Relaxed surfaces of NbV5C3 (C2/m)

Miller indices refer to the conventional cell with roughly a = 9.3 Å, b = 6.7 Å, c = 7.6 Å, beta = 115.7°. A slab's termination, or an adsorbate's site, needn't be the most stable one. Unless it was free, the lattice is the bulk crystal's, which may come from another functional.

A (10-1) slab with H added as an adsorbate (18 C, 1 H, 6 Nb and 30 V atoms), relaxed in RPBE with the first 36 atoms held:
55
Lattice="6.7377 0 0 0 9.1122 0 0 0 24.675" pbc="T T F"
Nb 0 7.47 6.229
V 0 1.591 6.331
V 0 4.631 6.377
C 3.369 4.546 7.391
C 3.369 1.501 7.495
C 0 3.121 7.547
C 3.369 7.6 7.511
C 0 9.086 7.473
V 2.045 3.025 7.655
V 4.693 3.025 7.655
C 0 6.049 7.718
V 2.041 6.066 7.686
V 4.696 6.066 7.686
V 2.048 9.109 7.758
V 4.69 9.109 7.758
Nb 0 1.524 9.008
V 0 4.541 9.042
V 0 7.614 9.016
V 3.369 7.597 9.639
V 3.369 1.529 9.654
Nb 3.369 4.506 9.678
C 3.369 0.054 11.007
V 1.358 9.094 11.011
V 5.38 9.094 11.011
C 0 1.51 11.087
C 0 4.549 11.092
V 1.347 6.066 11.087
C 3.369 6.066 11.087
V 5.39 6.066 11.087
C 0 7.583 11.083
V 1.358 3.038 11.164
C 3.369 2.965 11.168
V 5.38 3.038 11.164
V 3.369 1.491 12.521
V 3.369 4.535 12.536
Nb 3.369 7.626 12.497
V 0 4.557 13.149
V 0 7.614 13.138
Nb 0 1.45 13.178
V 2.055 3.032 14.404
V 4.682 3.032 14.404
C 0 6.077 14.447
V 2.039 6.071 14.493
V 4.699 6.071 14.493
V 2.041 9.107 14.479
V 4.697 9.107 14.479
C 0 3.085 14.55
C 3.369 1.511 14.681
C 3.369 4.545 14.683
C 3.369 7.596 14.772
C 0 9.029 14.77
V 0 7.411 15.804
V 0 1.664 15.868
Nb 0 4.558 15.974
H 0 2.958 17.197

A (10-1) slab with H added as an adsorbate (18 C, 1 H, 6 Nb and 30 V atoms), relaxed in RPBE with the first 36 atoms held:
55
Lattice="6.7377 0 0 0 9.1122 0 0 0 24.675" pbc="T T F"
Nb 0 7.47 6.229
V 0 1.591 6.331
V 0 4.631 6.377
C 3.369 4.546 7.391
C 3.369 1.501 7.495
C 0 3.121 7.547
C 3.369 7.6 7.511
C 0 9.086 7.473
V 2.045 3.025 7.655
V 4.693 3.025 7.655
C 0 6.049 7.718
V 2.041 6.066 7.686
V 4.696 6.066 7.686
V 2.048 9.109 7.758
V 4.69 9.109 7.758
Nb 0 1.524 9.008
V 0 4.541 9.042
V 0 7.614 9.016
V 3.369 7.597 9.639
V 3.369 1.529 9.654
Nb 3.369 4.506 9.678
C 3.369 0.054 11.007
V 1.358 9.094 11.011
V 5.38 9.094 11.011
C 0 1.51 11.087
C 0 4.549 11.092
V 1.347 6.066 11.087
C 3.369 6.066 11.087
V 5.39 6.066 11.087
C 0 7.583 11.083
V 1.358 3.038 11.164
C 3.369 2.965 11.168
V 5.38 3.038 11.164
V 3.369 1.491 12.521
V 3.369 4.535 12.536
Nb 3.369 7.626 12.497
V 6.737 7.559 13.127
Nb 0.001 1.535 13.182
V 0.001 4.517 13.156
V 2.039 3.026 14.403
V 4.699 3.026 14.401
C 0 6.093 14.45
V 2.04 6.057 14.489
V 4.698 6.058 14.489
C 0.001 8.985 14.518
V 2.049 9.105 14.484
V 4.69 9.104 14.485
C 3.37 1.527 14.676
C 3.37 4.524 14.656
C 0 3.046 14.821
C 3.368 7.577 14.789
V 0 7.579 15.829
V 0 1.239 15.87
Nb 0.001 4.737 15.953
H 0.002 8.978 17.089

A (10-1) slab with OH added as an adsorbate (18 C, 1 H, 6 Nb, 1 O and 30 V atoms), relaxed in RPBE with the first 36 atoms held:
56
Lattice="6.7377 0 0 0 9.1122 0 0 0 24.675" pbc="T T F"
Nb 0 7.47 6.229
V 0 1.591 6.331
V 0 4.631 6.377
C 3.369 4.546 7.391
C 3.369 1.501 7.495
C 0 3.121 7.547
C 3.369 7.6 7.511
C 0 9.086 7.473
V 2.045 3.025 7.655
V 4.693 3.025 7.655
C 0 6.049 7.718
V 2.041 6.066 7.686
V 4.696 6.066 7.686
V 2.048 9.109 7.758
V 4.69 9.109 7.758
Nb 0 1.524 9.008
V 0 4.541 9.042
V 0 7.614 9.016
V 3.369 7.597 9.639
V 3.369 1.529 9.654
Nb 3.369 4.506 9.678
C 3.369 0.054 11.007
V 1.358 9.094 11.011
V 5.38 9.094 11.011
C 0 1.51 11.087
C 0 4.549 11.092
V 1.347 6.066 11.087
C 3.369 6.066 11.087
V 5.39 6.066 11.087
C 0 7.583 11.083
V 1.358 3.038 11.164
C 3.369 2.965 11.168
V 5.38 3.038 11.164
V 3.369 1.491 12.521
V 3.369 4.535 12.536
Nb 3.369 7.626 12.497
V 0.003 4.553 13.149
V 6.733 7.617 13.142
Nb 0 1.452 13.178
V 2.05 3.034 14.39
V 4.679 3.034 14.374
C 6.735 6.075 14.445
V 2.034 6.068 14.495
V 4.7 6.068 14.509
V 2.039 9.111 14.475
V 4.698 9.11 14.495
C 6.732 3.081 14.56
C 3.367 1.518 14.676
C 3.367 4.539 14.675
C 3.366 7.596 14.775
C 0 9.037 14.778
V 0.009 7.405 15.812
V 0.007 1.666 15.89
Nb 0.006 4.558 15.986
O 6.652 2.928 17.476
H 5.904 2.879 18.095

A (10-1) slab with OH added as an adsorbate (18 C, 1 H, 6 Nb, 1 O and 30 V atoms), relaxed in RPBE with the first 36 atoms held:
56
Lattice="6.7377 0 0 0 9.1122 0 0 0 24.675" pbc="T T F"
Nb 0 7.47 6.229
V 0 1.591 6.331
V 0 4.631 6.377
C 3.369 4.546 7.391
C 3.369 1.501 7.495
C 0 3.121 7.547
C 3.369 7.6 7.511
C 0 9.086 7.473
V 2.045 3.025 7.655
V 4.693 3.025 7.655
C 0 6.049 7.718
V 2.041 6.066 7.686
V 4.696 6.066 7.686
V 2.048 9.109 7.758
V 4.69 9.109 7.758
Nb 0 1.524 9.008
V 0 4.541 9.042
V 0 7.614 9.016
V 3.369 7.597 9.639
V 3.369 1.529 9.654
Nb 3.369 4.506 9.678
C 3.369 0.054 11.007
V 1.358 9.094 11.011
V 5.38 9.094 11.011
C 0 1.51 11.087
C 0 4.549 11.092
V 1.347 6.066 11.087
C 3.369 6.066 11.087
V 5.39 6.066 11.087
C 0 7.583 11.083
V 1.358 3.038 11.164
C 3.369 2.965 11.168
V 5.38 3.038 11.164
V 3.369 1.491 12.521
V 3.369 4.535 12.536
Nb 3.369 7.626 12.497
V 0.002 7.562 13.131
Nb -0.001 1.535 13.181
V 0.009 4.517 13.157
V 2.041 3.027 14.416
V 4.701 3.027 14.399
V 2.057 9.106 14.447
C 0.006 6.094 14.46
V 2.042 6.064 14.505
V 4.705 6.063 14.486
C 0.008 8.99 14.527
V 4.696 9.107 14.464
C 3.373 1.527 14.671
C 3.373 4.527 14.66
C 0.001 3.034 14.819
C 3.375 7.587 14.784
V 0.001 1.23 15.899
V 6.728 7.586 15.858
Nb 6.724 4.726 15.959
O 0.115 8.961 17.374
H 0.905 8.927 17.938

A (010) slab with H added as an adsorbate (18 C, 1 H, 6 Nb and 30 V atoms), relaxed in RPBE with the first 33 atoms held:
55
Lattice="7.6211 0 0 -3.6106 8.3664 0 0 0 24.2329" pbc="T T F"
V 3.194 1.456 6.249
V 0.816 6.91 6.249
V 2.005 4.183 6.28
C 0 0 7.362
C 3.811 0 7.392
C -1.147 2.872 7.389
C 5.157 5.495 7.389
C 2.618 2.806 7.488
C 1.393 5.561 7.488
Nb 5.743 0.889 7.558
V 0.706 1.967 7.61
V 4.558 3.611 7.61
V -0.547 4.756 7.61
V 3.304 6.4 7.61
Nb -1.732 7.477 7.558
V 3.133 1.348 8.849
V 0.878 7.018 8.849
V 2.005 4.183 8.855
V 0 0 9.519
V -1.129 2.81 9.509
V 5.14 5.556 9.509
V 5.119 0.586 10.866
C 3.16 1.305 10.866
C -0.597 1.394 10.866
V 1.282 2.204 10.866
Nb 3.918 3.309 10.866
C -1.805 4.183 10.866
C 2.005 4.183 10.866
Nb 0.093 5.057 10.866
V 2.729 6.163 10.866
C 4.607 6.972 10.866
C 0.851 7.062 10.866
V -1.109 7.781 10.866
V -1.128 2.81 12.228
V 5.134 5.552 12.223
V 3.986 8.358 12.221
V 3.169 1.314 12.891
V 1.991 4.225 12.883
V 0.895 7.021 12.882
V 0.707 1.964 14.085
C 2.624 2.805 14.143
V 4.564 3.616 14.102
V -0.545 4.756 14.111
V 3.31 6.398 14.123
Nb 5.747 0.889 14.183
Nb -1.726 7.481 14.156
C 5.163 5.5 14.342
C 1.394 5.569 14.278
C -1.142 2.874 14.353
C -3.605 8.363 14.378
C 0.213 8.354 14.388
V 3.142 1.55 15.497
V 2.051 4.084 15.471
V 0.808 6.895 15.502
H 2.573 2.817 16.724

A (010) slab with OH added as an adsorbate (18 C, 1 H, 6 Nb, 1 O and 30 V atoms), relaxed in RPBE with the first 33 atoms held:
56
Lattice="7.6211 0 0 -3.6106 8.3664 0 0 0 24.2329" pbc="T T F"
V 3.194 1.456 6.249
V 0.816 6.91 6.249
V 2.005 4.183 6.28
C 0 0 7.362
C 3.811 0 7.392
C -1.147 2.872 7.389
C 5.157 5.495 7.389
C 2.618 2.806 7.488
C 1.393 5.561 7.488
Nb 5.743 0.889 7.558
V 0.706 1.967 7.61
V 4.558 3.611 7.61
V -0.547 4.756 7.61
V 3.304 6.4 7.61
Nb -1.732 7.477 7.558
V 3.133 1.348 8.849
V 0.878 7.018 8.849
V 2.005 4.183 8.855
V 0 0 9.519
V -1.129 2.81 9.509
V 5.14 5.556 9.509
V 5.119 0.586 10.866
C 3.16 1.305 10.866
C -0.597 1.394 10.866
V 1.282 2.204 10.866
Nb 3.918 3.309 10.866
C -1.805 4.183 10.866
C 2.005 4.183 10.866
Nb 0.093 5.057 10.866
V 2.729 6.163 10.866
C 4.607 6.972 10.866
C 0.851 7.062 10.866
V -1.109 7.781 10.866
V 0.017 0.006 12.22
V -1.141 2.805 12.225
V 5.132 5.554 12.224
V 3.131 1.346 12.885
V 2.016 4.15 12.882
V 0.854 7.049 12.89
V 0.707 1.973 14.118
V 4.555 3.612 14.13
V -0.546 4.752 14.074
V 3.317 6.407 14.054
Nb 5.743 0.884 14.181
C 1.399 5.564 14.156
Nb -1.724 7.481 14.175
C 2.616 2.807 14.273
C -1.15 2.871 14.344
C 5.162 5.496 14.343
C 0.008 0.005 14.376
C 3.812 0.004 14.397
V 3.205 1.48 15.505
V 1.958 4.281 15.496
V 0.872 6.805 15.523
O 1.522 5.578 17.006
H 2.221 5.865 17.616

A (010) slab with OH added as an adsorbate (18 C, 1 H, 6 Nb, 1 O and 30 V atoms), relaxed in RPBE with the first 33 atoms held:
56
Lattice="7.6211 0 0 -3.6106 8.3664 0 0 0 24.2329" pbc="T T F"
V 3.194 1.456 6.249
V 0.816 6.91 6.249
V 2.005 4.183 6.28
C 0 0 7.362
C 3.811 0 7.392
C -1.147 2.872 7.389
C 5.157 5.495 7.389
C 2.618 2.806 7.488
C 1.393 5.561 7.488
Nb 5.743 0.889 7.558
V 0.706 1.967 7.61
V 4.558 3.611 7.61
V -0.547 4.756 7.61
V 3.304 6.4 7.61
Nb -1.732 7.477 7.558
V 3.133 1.348 8.849
V 0.878 7.018 8.849
V 2.005 4.183 8.855
V 0 0 9.519
V -1.129 2.81 9.509
V 5.14 5.556 9.509
V 5.119 0.586 10.866
C 3.16 1.305 10.866
C -0.597 1.394 10.866
V 1.282 2.204 10.866
Nb 3.918 3.309 10.866
C -1.805 4.183 10.866
C 2.005 4.183 10.866
Nb 0.093 5.057 10.866
V 2.729 6.163 10.866
C 4.607 6.972 10.866
C 0.851 7.062 10.866
V -1.109 7.781 10.866
V 0 0 12.225
V -1.133 2.807 12.226
V 5.143 5.559 12.226
V 3.112 1.377 12.874
V 2.005 4.183 12.91
V 0.898 6.989 12.874
V 0.704 1.972 14.082
V 4.555 3.613 14.084
V -0.545 4.754 14.084
V 3.307 6.394 14.082
C 3.811 0 14.198
Nb 5.745 0.892 14.209
Nb -1.735 7.475 14.209
C 2.623 2.785 14.316
C -1.149 2.877 14.342
C 5.16 5.489 14.342
C 1.387 5.581 14.316
C 0 0 14.383
V 3.246 1.342 15.477
V 0.764 7.024 15.477
V 2.005 4.183 15.559
O 2.005 4.183 17.361
H 2.005 4.183 18.324

A (10-1) slab with O added as an adsorbate (18 C, 6 Nb, 1 O and 30 V atoms), relaxed in r2SCAN with the first 36 atoms held:
55
Lattice="6.6615 0 0 0 9.0523 0 0 0 24.5917" pbc="T T F"
Nb 0 7.36 6.22
V 0 1.69 6.331
V 0 4.581 6.388
C 3.331 4.516 7.307
C 0 9.05 7.348
C 3.331 1.473 7.532
V 2.019 2.999 7.624
V 4.642 2.999 7.624
C 0 3.125 7.596
V 2.014 6.035 7.644
V 4.648 6.035 7.644
C 3.331 7.559 7.559
C 0 5.985 7.73
V 2.015 9.039 7.795
V 4.647 9.039 7.795
Nb 0 1.489 8.985
V 0 4.515 9.045
V 0 7.578 8.974
Nb 3.331 4.496 9.561
V 3.331 1.503 9.661
V 3.331 7.537 9.667
C 3.331 0.026 11.014
C 0 1.497 11.046
V 1.337 6.023 11.046
C 3.331 6.023 11.046
V 5.324 6.023 11.046
C 0 7.523 11.004
V 1.345 9.027 10.993
V 5.317 9.027 10.993
V 1.345 3.019 11.099
C 3.331 2.968 11.077
V 5.317 3.019 11.099
C 0 4.523 11.087
V 3.331 1.49 12.431
V 3.331 4.508 12.425
Nb 3.331 7.55 12.53
Nb 0 1.534 13.118
V -0.001 4.477 13.104
V 0 7.501 13.051
V 2.003 3.012 14.302
V 4.655 3.011 14.296
C 6.661 6.056 14.371
C 0 8.908 14.429
V 2.023 9.047 14.393
V 4.638 9.049 14.394
C 3.33 4.489 14.534
V 2.008 6.013 14.453
V 4.652 6.013 14.452
C 3.33 1.527 14.552
C 6.659 3.013 14.806
C 3.331 7.529 14.765
V 6.658 1.138 15.833
V 6.658 7.561 15.805
Nb 6.66 4.727 15.892
O 6.655 8.88 17.073

A (10-1) slab with O added as an adsorbate (18 C, 6 Nb, 1 O and 30 V atoms), relaxed in r2SCAN with the first 36 atoms held:
55
Lattice="6.6615 0 0 0 9.0523 0 0 0 24.5917" pbc="T T F"
Nb 0 7.36 6.22
V 0 1.69 6.331
V 0 4.581 6.388
C 3.331 4.516 7.307
C 0 9.05 7.348
C 3.331 1.473 7.532
V 2.019 2.999 7.624
V 4.642 2.999 7.624
C 0 3.125 7.596
V 2.014 6.035 7.644
V 4.648 6.035 7.644
C 3.331 7.559 7.559
C 0 5.985 7.73
V 2.015 9.039 7.795
V 4.647 9.039 7.795
Nb 0 1.489 8.985
V 0 4.515 9.045
V 0 7.578 8.974
Nb 3.331 4.496 9.561
V 3.331 1.503 9.661
V 3.331 7.537 9.667
C 3.331 0.026 11.014
C 0 1.497 11.046
V 1.337 6.023 11.046
C 3.331 6.023 11.046
V 5.324 6.023 11.046
C 0 7.523 11.004
V 1.345 9.027 10.993
V 5.317 9.027 10.993
V 1.345 3.019 11.099
C 3.331 2.968 11.077
V 5.317 3.019 11.099
C 0 4.523 11.087
V 3.331 1.49 12.431
V 3.331 4.508 12.425
Nb 3.331 7.55 12.53
Nb 0 1.437 13.117
V 0 4.534 13.097
V 0 7.556 13.058
V 2.028 3.017 14.285
V 4.632 3.017 14.284
C -0.001 6.048 14.384
V 2.012 9.051 14.412
V 4.649 9.05 14.413
C 3.33 1.509 14.546
C 6.661 3.06 14.489
C 3.331 4.507 14.544
V 2.007 6.02 14.465
V 4.653 6.021 14.466
C -0.001 8.959 14.722
C 3.33 7.549 14.77
V 0 7.35 15.742
V 0 1.704 15.84
Nb 6.661 4.484 15.94
O 6.658 2.917 17.163

A (10-1) slab with O added as an adsorbate (18 C, 6 Nb, 1 O and 30 V atoms), relaxed in HSE06+D4 with the first 36 atoms held:
55
Lattice="6.6615 0 0 0 9.0523 0 0 0 24.5917" pbc="T T F"
Nb 0 7.36 6.22
V 0 1.69 6.331
V 0 4.581 6.388
C 3.331 4.516 7.307
C 0 9.05 7.348
C 3.331 1.473 7.532
V 2.019 2.999 7.624
V 4.642 2.999 7.624
C 0 3.125 7.596
V 2.014 6.035 7.644
V 4.648 6.035 7.644
C 3.331 7.559 7.559
C 0 5.985 7.73
V 2.015 9.039 7.795
V 4.647 9.039 7.795
Nb 0 1.489 8.985
V 0 4.515 9.045
V 0 7.578 8.974
Nb 3.331 4.496 9.561
V 3.331 1.503 9.661
V 3.331 7.537 9.667
C 3.331 0.026 11.014
C 0 1.497 11.046
V 1.337 6.023 11.046
C 3.331 6.023 11.046
V 5.324 6.023 11.046
C 0 7.523 11.004
V 1.345 9.027 10.993
V 5.317 9.027 10.993
V 1.345 3.019 11.099
C 3.331 2.968 11.077
V 5.317 3.019 11.099
C 0 4.523 11.087
V 3.331 1.49 12.431
V 3.331 4.508 12.425
Nb 3.331 7.55 12.53
V 0.001 7.556 13.021
Nb 0 1.434 13.093
V 0.002 4.537 13.077
V 2.028 3.021 14.242
V 4.636 3.023 14.241
C 0 6.066 14.342
C 0.001 3.052 14.449
V 2.007 6.016 14.411
V 4.656 6.018 14.411
V 2.012 9.04 14.357
V 4.654 9.039 14.362
C 3.333 1.503 14.492
C 3.331 4.508 14.491
C 3.332 7.54 14.713
C 0.003 8.96 14.681
V 0.001 7.361 15.677
V 0.007 1.713 15.787
Nb 0.006 4.49 15.862
O 0.019 2.941 17.081

A (10-1) slab with O added as an adsorbate (18 C, 6 Nb, 1 O and 30 V atoms), relaxed in HSE06+D4 with the first 36 atoms held:
55
Lattice="6.6615 0 0 0 9.0523 0 0 0 24.5917" pbc="T T F"
Nb 0 7.36 6.22
V 0 1.69 6.331
V 0 4.581 6.388
C 3.331 4.516 7.307
C 0 9.05 7.348
C 3.331 1.473 7.532
V 2.019 2.999 7.624
V 4.642 2.999 7.624
C 0 3.125 7.596
V 2.014 6.035 7.644
V 4.648 6.035 7.644
C 3.331 7.559 7.559
C 0 5.985 7.73
V 2.015 9.039 7.795
V 4.647 9.039 7.795
Nb 0 1.489 8.985
V 0 4.515 9.045
V 0 7.578 8.974
Nb 3.331 4.496 9.561
V 3.331 1.503 9.661
V 3.331 7.537 9.667
C 3.331 0.026 11.014
C 0 1.497 11.046
V 1.337 6.023 11.046
C 3.331 6.023 11.046
V 5.324 6.023 11.046
C 0 7.523 11.004
V 1.345 9.027 10.993
V 5.317 9.027 10.993
V 1.345 3.019 11.099
C 3.331 2.968 11.077
V 5.317 3.019 11.099
C 0 4.523 11.087
V 3.331 1.49 12.431
V 3.331 4.508 12.425
Nb 3.331 7.55 12.53
V 0.001 7.505 13.024
Nb 0.002 1.533 13.091
V 0.002 4.481 13.079
V 2.011 3.015 14.25
V 4.658 3.017 14.252
C 0.002 6.062 14.318
V 2.008 6.014 14.398
V 4.658 6.016 14.399
C 0.003 8.915 14.402
V 2.022 9.046 14.353
V 4.647 9.042 14.352
C 3.336 1.527 14.503
C 3.334 4.492 14.482
C 0.004 3.011 14.738
C 3.332 7.519 14.711
V 0.006 7.562 15.73
V 0.004 1.138 15.777
Nb 0.004 4.72 15.812
O 0.007 8.875 16.987

A (010) slab with O added as an adsorbate (18 C, 6 Nb, 1 O and 30 V atoms), relaxed in r2SCAN with the first 33 atoms held:
55
Lattice="7.5497 0 0 -3.5889 8.3105 0 0 0 24.1286" pbc="T T F"
V 3.156 1.456 6.238
V 0.805 6.855 6.238
V 1.98 4.155 6.271
C 3.775 0 7.34
C 0 0 7.352
C -1.139 2.858 7.38
C 5.1 5.452 7.38
C 2.589 2.792 7.459
C 1.372 5.519 7.459
Nb 5.684 0.886 7.551
V 0.701 1.953 7.6
V 4.508 3.586 7.597
V -0.548 4.724 7.597
V 3.26 6.357 7.6
Nb -1.723 7.425 7.551
V 3.092 1.336 8.817
V 1.98 4.155 8.825
V 0.869 6.975 8.817
V 0 0 9.481
V -1.109 2.795 9.471
V 5.069 5.515 9.471
V 5.071 0.584 10.814
C 3.125 1.288 10.814
C -0.594 1.383 10.814
V 1.261 2.189 10.814
Nb 3.878 3.283 10.814
C -1.794 4.155 10.814
C 1.98 4.155 10.814
Nb 0.082 5.027 10.814
V 2.7 6.122 10.814
C 4.555 6.927 10.814
C 0.836 7.022 10.814
V -1.111 7.727 10.814
V 0.046 0.015 12.149
V -1.108 2.802 12.158
V 5.071 5.515 12.159
V 3.078 1.317 12.807
V 1.978 4.112 12.805
V 0.825 7.009 12.822
Nb 5.674 0.869 14.041
V 0.694 1.959 14.046
V 4.496 3.587 14.035
V -0.557 4.714 13.983
V 3.267 6.359 13.975
C 1.371 5.509 14.057
Nb -1.713 7.431 14.08
C -1.158 2.845 14.247
C 2.582 2.788 14.168
C 5.1 5.455 14.243
C 0.001 0.003 14.272
C 3.767 0.018 14.407
V 3.14 1.527 15.418
V 1.94 4.282 15.43
V 0.901 6.683 15.457
O 1.4 5.465 16.701

A (010) slab (18 C, 6 Nb and 30 V atoms), relaxed in r2SCAN with the first 33 atoms held:
54
Lattice="7.5497 0 0 -3.5889 8.3105 0 0 0 24.1286" pbc="T T F"
V 3.156 1.456 6.238
V 0.805 6.855 6.238
V 1.98 4.155 6.271
C 3.775 0 7.34
C 0 0 7.352
C -1.139 2.858 7.38
C 5.1 5.452 7.38
C 2.589 2.792 7.459
C 1.372 5.519 7.459
Nb 5.684 0.886 7.551
V 0.701 1.953 7.6
V 4.508 3.586 7.597
V -0.548 4.724 7.597
V 3.26 6.357 7.6
Nb -1.723 7.425 7.551
V 3.092 1.336 8.817
V 1.98 4.155 8.825
V 0.869 6.975 8.817
V 0 0 9.481
V -1.109 2.795 9.471
V 5.069 5.515 9.471
V 5.071 0.584 10.814
C 3.125 1.288 10.814
C -0.594 1.383 10.814
V 1.261 2.189 10.814
Nb 3.878 3.283 10.814
C -1.794 4.155 10.814
C 1.98 4.155 10.814
Nb 0.082 5.027 10.814
V 2.7 6.122 10.814
C 4.555 6.927 10.814
C 0.836 7.022 10.814
V -1.111 7.727 10.814
V 0.001 0 12.15
V -1.095 2.803 12.157
V 5.059 5.509 12.158
V 3.094 1.334 12.811
V 1.981 4.156 12.801
V 0.872 6.978 12.81
V 0.701 1.955 14.033
V 4.509 3.587 14.032
V -0.547 4.724 14.032
V 3.261 6.358 14.033
Nb 5.683 0.886 14.066
Nb -1.722 7.427 14.068
C 2.589 2.794 14.164
C -1.14 2.859 14.248
C 1.374 5.517 14.164
C 5.102 5.453 14.249
C 0 0.001 14.277
C 3.776 0 14.302
V 3.152 1.465 15.389
V 1.985 4.158 15.356
V 0.81 6.845 15.389

A (001) slab (12 C, 4 Nb and 20 V atoms), relaxed in r2SCAN with the first 18 atoms held:
36
Lattice="5.6817 0 0 -1.7765 5.3968 0 0 0 27.4912" pbc="T T F"
C -0.632 4.568 6.31
C 2.566 2.254 7.177
V 4.14 1.116 7.331
Nb 0.834 3.508 7.318
V 1.399 0.66 7.452
V 3.716 3.862 7.452
C 5.42 0.189 8.48
V 2.514 2.293 9.353
V -0.378 1.932 9.496
C 0.837 3.506 9.468
V 1.952 5.151 9.496
V -0.834 4.715 9.744
C 3.78 1.376 10.679
Nb 0.879 3.475 11.636
V 2.139 0.905 11.751
V 3.714 3.082 11.751
C -0.843 4.721 11.814
V 5.021 0.478 12.036
C 2.177 2.536 12.957
V -0.68 4.603 13.871
C 5.17 0.371 14.055
V 0.609 2.012 14.133
V 2.184 4.189 14.133
Nb 3.445 1.619 14.318
C 0.571 3.698 15.225
V 5.205 0.345 16.112
C 3.534 1.554 16.438
V -0.963 3.158 16.412
V 0.605 5.324 16.412
V 1.828 2.789 16.546
C -1.062 4.88 17.5
V 0.622 1.342 18.235
V 2.825 4.386 18.235
Nb 3.543 1.548 18.533
V 0.22 3.952 18.63
C 1.818 2.796 18.828

A (001) slab (12 C, 4 Nb and 20 V atoms), relaxed in r2SCAN with the first 18 atoms held:
36
Lattice="5.6817 0 0 -1.7765 5.3968 0 0 0 27.4912" pbc="T T F"
C 1.818 2.795 6.161
V 0.222 3.951 6.352
Nb 3.542 1.549 6.468
V 0.618 1.345 6.754
V 2.821 4.389 6.754
C -1.059 4.878 7.483
V 1.825 2.79 8.45
C 3.528 1.559 8.577
V -0.974 3.162 8.583
V 0.597 5.333 8.583
V 5.198 0.35 8.857
C 0.562 3.705 9.759
Nb 3.463 1.606 10.717
V 0.627 1.999 10.832
V 2.203 4.176 10.832
C 5.184 0.36 10.895
V -0.68 4.603 11.117
C 2.171 2.541 12.036
V 5.022 0.477 12.936
C -0.823 4.707 13.142
V 2.166 0.886 13.213
V 3.741 3.063 13.213
Nb 0.907 3.455 13.409
C 3.778 1.378 14.295
V -0.83 4.712 15.172
V -0.381 1.93 15.493
C 0.838 3.505 15.545
V 1.953 5.155 15.493
V 2.523 2.286 15.632
C 5.447 0.17 16.475
V 1.409 0.653 17.516
V 3.725 3.854 17.516
V 4.156 1.104 17.633
Nb 0.848 3.497 17.674
C 2.582 2.243 17.806
C -0.63 4.567 18.66

A (001) slab with O added as an adsorbate (24 C, 8 Nb, 1 O and 40 V atoms), relaxed in r2SCAN with the first 36 atoms held:
73
Lattice="3.9052 5.3968 0 -7.4583 5.3968 0 0 0 27.4912" pbc="T T F"
C -6.313 4.568 6.31
C -0.632 4.568 6.31
C -3.115 2.254 7.177
C -4.892 7.651 7.177
V -1.542 1.116 7.331
Nb -4.848 3.508 7.318
Nb 0.834 3.508 7.318
V -3.318 6.513 7.331
V -1.966 3.862 7.452
V -6.059 6.057 7.452
V -0.378 6.057 7.452
V -3.742 9.258 7.452
C -0.262 0.189 8.48
C -2.038 5.586 8.48
V -3.168 2.293 9.353
V -4.945 7.689 9.353
V -0.378 1.932 9.496
C -4.845 3.506 9.468
C 0.837 3.506 9.468
V -3.73 5.151 9.496
V 1.952 5.151 9.496
V -2.154 7.329 9.496
V -6.516 4.715 9.744
V -0.834 4.715 9.744
C -1.902 1.376 10.679
C -3.679 6.773 10.679
Nb -4.803 3.475 11.636
Nb 0.879 3.475 11.636
V -1.968 3.082 11.751
C -6.525 4.721 11.814
C -0.843 4.721 11.814
V -5.32 6.302 11.751
V 0.362 6.302 11.751
V -3.744 8.479 11.751
V -0.661 0.478 12.036
V -2.437 5.875 12.036
C -3.487 2.542 12.959
C -5.27 7.94 12.959
V -6.312 4.648 13.876
V -0.612 4.68 13.865
V 0.508 2.061 14.006
V -1.258 7.438 14.011
C -2.299 5.737 14.052
C 3.406 5.731 14.1
V -3.403 4.069 14.244
V 2.296 4.065 14.255
Nb -4.125 6.829 14.309
Nb 1.564 6.797 14.293
C 0.6 3.645 15.21
C -1.208 9.031 15.214
V -0.326 0.507 16.148
V -2.154 5.835 16.086
V -1.129 3.232 16.16
V -2.86 8.518 16.281
C -3.956 6.838 16.416
C 1.773 6.893 16.394
V -5.012 5.135 16.516
V 0.757 5.14 16.543
V -0.018 7.977 16.519
V 1.643 2.455 16.556
C -1.029 4.794 17.455
C -2.884 10.1 17.45
V -2.843 4.304 18.137
V 2.832 4.171 18.343
V -1.097 6.602 18.251
V 0.056 3.407 18.371
Nb -2.004 1.55 18.479
Nb -3.802 6.864 18.504
V -1.561 9.13 18.606
C 1.793 2.489 18.73
V -6.717 6.18 18.728
C 0.137 8.097 18.774
O 3.039 5.637 19.558

A (001) slab with O added as an adsorbate (24 C, 8 Nb, 1 O and 40 V atoms), relaxed in r2SCAN with the first 36 atoms held:
73
Lattice="3.9052 5.3968 0 -7.4583 5.3968 0 0 0 27.4912" pbc="T T F"
C -6.313 4.568 6.31
C -0.632 4.568 6.31
C -3.115 2.254 7.177
C -4.892 7.651 7.177
V -1.542 1.116 7.331
Nb -4.848 3.508 7.318
Nb 0.834 3.508 7.318
V -3.318 6.513 7.331
V -1.966 3.862 7.452
V -6.059 6.057 7.452
V -0.378 6.057 7.452
V -3.742 9.258 7.452
C -0.262 0.189 8.48
C -2.038 5.586 8.48
V -3.168 2.293 9.353
V -4.945 7.689 9.353
V -0.378 1.932 9.496
C -4.845 3.506 9.468
C 0.837 3.506 9.468
V -3.73 5.151 9.496
V 1.952 5.151 9.496
V -2.154 7.329 9.496
V -6.516 4.715 9.744
V -0.834 4.715 9.744
C -1.902 1.376 10.679
C -3.679 6.773 10.679
Nb -4.803 3.475 11.636
Nb 0.879 3.475 11.636
V -1.968 3.082 11.751
C -6.525 4.721 11.814
C -0.843 4.721 11.814
V -5.32 6.302 11.751
V 0.362 6.302 11.751
V -3.744 8.479 11.751
V -0.661 0.478 12.036
V -2.437 5.875 12.036
C -3.499 2.532 12.957
C -5.285 7.936 12.956
V -6.363 4.604 13.862
V -0.682 4.605 13.866
C -2.291 5.769 14.045
C -0.515 0.373 14.07
V -3.513 4.2 14.108
V -1.183 7.421 14.108
V 0.621 2.004 14.152
V 2.196 4.18 14.152
Nb -2.237 1.619 14.337
Nb -4.017 7.018 14.313
C -5.113 3.7 15.217
C 0.563 3.704 15.21
V -0.487 0.352 16.128
V -2.275 5.758 16.093
V -0.941 3.147 16.435
V -5.092 5.336 16.386
V 0.622 5.307 16.435
C -3.935 6.959 16.442
V -2.755 8.565 16.386
C -2.163 1.565 16.453
V -3.863 2.796 16.538
V 1.835 2.784 16.527
C -6.741 4.878 17.451
C -1.106 4.911 17.465
V -2.889 4.4 18.211
V -1.178 6.766 18.211
V 0.662 1.196 18.478
Nb -2.17 1.57 18.545
V 0.225 3.948 18.491
V 2.976 4.395 18.478
Nb -3.896 6.93 18.548
V -5.45 3.944 18.608
C 1.832 2.786 18.704
C -3.864 2.796 18.834
O -0.75 0.543 19.572
